Relaxed structures: P63/mmc InSe(0001) on I41/a BaMoO4(101)

8 cells of InSe(0001) on 3 of BaMoO4(101), with [5-1-40] along [1-3-1]; the film is strained by +4.1% and −1.0% in the plane and −0.9% along its normal. The learned potential PET-MAD placed the film on the substrate, for up to three pairs of terminations. DFT then relaxed up to 6 Å on each side of the interface, with the rest of the substrate held and the rest of the film rigid, and the same atoms of each slab alone.

The interface (24 Ba, 48 In, 24 Mo, 96 O and 48 Se atoms), relaxed in r2SCAN+rVV10:
240
Lattice="8.3823 6.9035 0 -8.3823 6.9035 0 0 0 57.6" pbc="T T F"
O -3.848 6.778 6.805
O 1.74 6.778 6.805
O 7.328 6.778 6.805
Ba -5.507 8.841 6.929
Ba 0.081 8.841 6.929
Ba 5.669 8.841 6.929
O -2.198 4.451 7.104
O 3.39 4.451 7.104
O 0.596 11.354 7.104
O 0.619 3.23 7.675
O -2.175 10.133 7.675
O 3.413 10.133 7.675
Mo -2.741 5.932 7.878
Mo 2.847 5.932 7.878
Mo 0.053 12.836 7.878
O -6.921 7.007 8.139
O -1.332 7.007 8.139
O 4.256 7.007 8.139
O -1.345 1.824 9.126
O -4.139 8.728 9.126
O 1.449 8.728 9.126
Mo 0 2.98 9.295
Mo -2.794 9.883 9.295
Mo 2.795 9.883 9.295
O -3.488 5.572 9.456
O 2.1 5.572 9.456
O -0.694 12.476 9.456
O -0.658 4.432 10.07
O 4.93 4.432 10.07
O 2.136 11.335 10.07
O 1.326 2.365 10.303
O -1.468 9.268 10.303
O 4.12 9.268 10.303
Ba -5.583 6.988 10.568
Ba 0.005 6.988 10.568
Ba 5.593 6.988 10.568
Ba -2.794 4.136 11.84
Ba 2.794 4.136 11.84
Ba 0 11.039 11.84
O -1.299 1.877 12.083
O -4.093 8.78 12.083
O 1.496 8.78 12.083
O -7.69 6.719 12.332
O -2.102 6.719 12.332
O 3.486 6.719 12.332
O -4.896 5.648 12.806
O 0.692 5.648 12.806
O 6.28 5.648 12.806
Mo 0 1.249 13.118
Mo -2.794 8.153 13.118
Mo 2.794 8.153 13.118
O 1.299 2.437 13.349
O -1.495 9.34 13.349
O 4.093 9.34 13.349
O -1.299 4.079 14.164
O 4.29 4.079 14.164
O 1.496 10.982 14.164
Mo -5.588 5.266 14.395
Mo 0 5.266 14.395
Mo 5.588 5.266 14.395
O -0.692 0.867 14.707
O -3.486 7.771 14.707
O 2.102 7.771 14.707
O -6.28 6.7 15.181
O -0.692 6.7 15.181
O 4.896 6.7 15.181
O -4.29 4.639 15.43
O 1.299 4.639 15.43
O -1.495 11.542 15.43
Ba -2.794 2.38 15.673
Ba 2.794 2.38 15.673
Ba 0 9.284 15.673
Ba -2.794 6.397 16.95
Ba 2.794 6.397 16.95
Ba 0 13.301 16.95
O -1.299 4.138 17.193
O 4.29 4.138 17.193
O 1.495 11.042 17.193
O 0.692 2.078 17.442
O -2.102 8.981 17.442
O 3.486 8.981 17.442
O -4.896 7.91 17.916
O 0.692 7.91 17.916
O 6.28 7.91 17.916
Mo 0 3.511 18.228
Mo -2.794 10.414 18.228
Mo 2.794 10.414 18.228
O -4.29 4.699 18.459
O 1.299 4.699 18.459
O -1.496 11.602 18.459
O -6.887 6.34 19.274
O -1.299 6.34 19.274
O 4.29 6.34 19.274
Mo -5.588 7.528 19.505
Mo 0 7.528 19.505
Mo 5.588 7.528 19.505
O -0.692 3.129 19.817
O -3.486 10.032 19.817
O 2.102 10.032 19.817
O 2.102 2.058 20.291
O -0.692 8.961 20.291
O 4.896 8.961 20.291
O -4.29 6.901 20.54
O 1.299 6.901 20.54
O 6.887 6.901 20.54
Ba -2.794 4.642 20.783
Ba 2.794 4.642 20.783
Ba 0 11.545 20.783
Ba 2.791 8.695 22.045
Ba 0.01 1.793 22.058
Ba -2.804 8.696 22.052
O 4.239 6.4 22.314
O -6.947 6.393 22.365
O -1.35 6.406 22.352
O 0.68 4.351 22.549
O -2.117 11.251 22.549
O -4.916 4.344 22.574
O -2.111 3.205 23.064
O 3.52 3.256 23.19
O 0.734 10.128 23.214
Mo -5.596 5.787 23.35
Mo 0.007 5.796 23.323
Mo 5.579 5.795 23.31
O -4.277 6.974 23.492
O 1.332 6.972 23.492
O 6.902 6.975 23.465
O 4.139 8.645 24.424
O -1.447 8.675 24.439
O 1.405 1.766 24.489
Mo -2.846 2.837 24.644
Mo 2.806 2.843 24.769
Mo -0.05 9.741 24.765
O 4.985 5.539 24.939
O -6.188 5.53 24.98
O -0.574 5.506 24.95
O -3.391 4.306 25.436
O 2.258 4.286 25.616
Ba -2.82 6.808 25.639
O -0.611 11.209 25.556
Ba -0.071 13.743 25.636
O -1.692 2.031 25.694
Ba 2.733 6.827 25.672
O -4.426 8.905 25.805
O 1.022 8.874 25.867
Se 0.536 5.27 28.657
Se 4.712 5.268 28.671
Se -5.781 8.684 28.711
Se -1.574 8.696 28.693
Se -1.539 1.779 28.769
Se -3.644 5.267 28.756
Se 2.664 8.701 28.755
Se 0.542 12.166 28.762
In -1.523 4.148 29.939
In 2.618 4.143 29.902
In 0.526 7.589 29.931
In -1.59 11.048 29.912
In 0.553 0.703 30.021
In -3.673 7.625 29.969
In 4.747 7.573 29.985
In 2.643 11.052 29.956
In 2.631 4.149 32.717
In -1.553 4.151 32.737
In 0.535 7.599 32.732
In -1.565 11.051 32.725
In 2.634 11.052 32.748
In 0.539 0.698 32.775
In -3.656 7.606 32.752
In 4.73 7.596 32.757
Se -1.559 1.805 33.97
Se -3.654 5.256 33.97
Se 0.537 5.256 33.97
Se 4.728 5.257 33.97
Se -5.75 8.708 33.97
Se -1.559 8.708 33.97
Se 2.633 8.708 33.97
Se 0.537 12.16 33.97
Se 0.539 0.713 37.084
Se -1.557 4.165 37.084
Se 2.635 4.165 37.084
Se -3.652 7.616 37.084
Se 0.539 7.616 37.084
Se 4.73 7.616 37.084
Se -1.557 11.068 37.084
Se 2.635 11.068 37.084
In -1.557 1.822 38.318
In -3.652 5.274 38.318
In 0.539 5.274 38.318
In 4.73 5.274 38.318
In -5.748 8.725 38.318
In -1.557 8.725 38.318
In 2.634 8.725 38.318
In 0.539 12.177 38.318
In -1.558 1.815 41.114
In -3.653 5.266 41.114
In 0.538 5.266 41.114
In 4.729 5.266 41.114
In -5.749 8.718 41.114
In -1.558 8.718 41.114
In 2.633 8.718 41.114
In 0.538 12.17 41.114
Se 0.538 0.707 42.346
Se -1.557 4.159 42.346
Se 2.634 4.159 42.346
Se -3.653 7.611 42.346
Se 0.538 7.611 42.346
Se 4.729 7.611 42.346
Se -1.557 11.062 42.346
Se 2.634 11.062 42.346
Se -1.559 1.8 45.464
Se -3.655 5.251 45.464
Se 0.536 5.251 45.464
Se 4.727 5.251 45.464
Se -5.751 8.703 45.464
Se -1.559 8.703 45.464
Se 2.632 8.703 45.464
Se 0.536 12.155 45.464
In 0.536 0.691 46.695
In -1.56 4.143 46.695
In 2.632 4.143 46.695
In -3.655 7.594 46.695
In 0.536 7.594 46.695
In 4.727 7.594 46.695
In -1.56 11.046 46.695
In 2.631 11.046 46.695
In 0.548 0.691 49.494
In -1.548 4.142 49.494
In 2.643 4.142 49.494
In -3.643 7.594 49.494
In 0.548 7.594 49.494
In 4.739 7.594 49.494
In -1.548 11.046 49.494
In 2.643 11.046 49.494
Se -1.548 1.801 50.726
Se -3.644 5.252 50.726
Se 0.547 5.252 50.726
Se 4.738 5.252 50.726
Se -5.739 8.704 50.726
Se -1.548 8.704 50.726
Se 2.643 8.704 50.726
Se 0.547 12.156 50.726

The strained slab of P63/mmc InSe(0001) alone (48 In and 48 Se atoms), relaxed in r2SCAN+rVV10:
96
Lattice="8.3823 6.9035 0 -8.3823 6.9035 0 0 0 35.84" pbc="T T F"
Se -1.558 1.815 6.913
Se -3.653 5.27 6.912
Se 0.537 5.269 6.912
Se 4.728 5.268 6.913
Se -5.75 8.718 6.911
Se -1.558 8.719 6.912
Se 2.633 8.722 6.911
Se 0.537 12.17 6.912
In 0.538 0.706 8.146
In -1.559 4.159 8.146
In 2.631 4.159 8.145
In -3.655 7.613 8.146
In 0.537 7.612 8.146
In 4.728 7.612 8.146
In -1.558 11.063 8.146
In 2.634 11.064 8.146
In 0.532 0.706 10.944
In -1.564 4.157 10.943
In 2.628 4.158 10.944
In -3.659 7.609 10.944
In 0.532 7.609 10.943
In 4.723 7.609 10.944
In -1.564 11.061 10.944
In 2.627 11.061 10.944
Se -1.564 1.813 12.173
Se -3.659 5.265 12.173
Se 0.532 5.265 12.173
Se 4.723 5.265 12.173
Se -5.755 8.717 12.173
Se -1.564 8.717 12.173
Se 2.627 8.717 12.173
Se 0.532 12.168 12.173
Se 0.534 0.721 15.287
Se -1.562 4.173 15.287
Se 2.629 4.173 15.287
Se -3.657 7.625 15.287
Se 0.534 7.625 15.287
Se 4.725 7.625 15.287
Se -1.562 11.077 15.287
Se 2.629 11.076 15.287
In -1.562 1.83 16.521
In -3.658 5.282 16.521
In 0.534 5.282 16.521
In 4.725 5.282 16.521
In -5.753 8.734 16.521
In -1.562 8.734 16.521
In 2.629 8.734 16.521
In 0.534 12.185 16.521
In -1.563 1.823 19.317
In -3.659 5.275 19.317
In 0.533 5.275 19.317
In 4.724 5.275 19.317
In -5.754 8.726 19.317
In -1.563 8.726 19.317
In 2.628 8.726 19.317
In 0.533 12.178 19.317
Se 0.533 0.716 20.549
Se -1.562 4.167 20.549
Se 2.629 4.167 20.549
Se -3.658 7.619 20.549
Se 0.533 7.619 20.549
Se 4.724 7.619 20.549
Se -1.562 11.071 20.549
Se 2.629 11.071 20.549
Se -1.565 1.808 23.667
Se -3.66 5.26 23.667
Se 0.531 5.26 23.667
Se 4.722 5.26 23.667
Se -5.756 8.712 23.667
Se -1.565 8.711 23.667
Se 2.627 8.711 23.667
Se 0.531 12.163 23.667
In 0.531 0.699 24.898
In -1.565 4.151 24.898
In 2.626 4.151 24.898
In -3.66 7.603 24.898
In 0.531 7.603 24.898
In 4.722 7.603 24.898
In -1.565 11.054 24.898
In 2.626 11.054 24.898
In 0.542 0.699 27.697
In -1.553 4.151 27.697
In 2.638 4.151 27.697
In -3.649 7.603 27.697
In 0.542 7.603 27.697
In 4.734 7.603 27.697
In -1.553 11.054 27.697
In 2.638 11.054 27.697
Se -1.553 1.809 28.929
Se -3.649 5.261 28.929
Se 0.542 5.261 28.929
Se 4.733 5.261 28.929
Se -5.745 8.713 28.929
Se -1.553 8.713 28.929
Se 2.638 8.713 28.929
Se 0.542 12.164 28.929
